Relaxed crystal structures

Sr4ZnO5 (I4), relaxed in r2SCAN:
{"group": "I4", "cell": {"a": 7.837, "c": 5.164}, "sites": [["Sr", "8c", 0.1022, 0.2954, 0], ["Zn", "2a", 0, 0, 0.4506], ["O", "2a", 0, 0, 0.0696], ["O", "8c", 0.0909, 0.2814, 0.508]]}

Ca4MgO5 (I4), relaxed in r2SCAN:
{"group": "I4", "cell": {"a": 7.399, "c": 4.736}, "sites": [["Ca", "8c", 0.1003, 0.2969, 0], ["Mg", "2a", 0, 0, 0.4823], ["O", "2a", 0, 0, 0.0214], ["O", "8c", 0.0927, 0.2851, 0.5016]]}
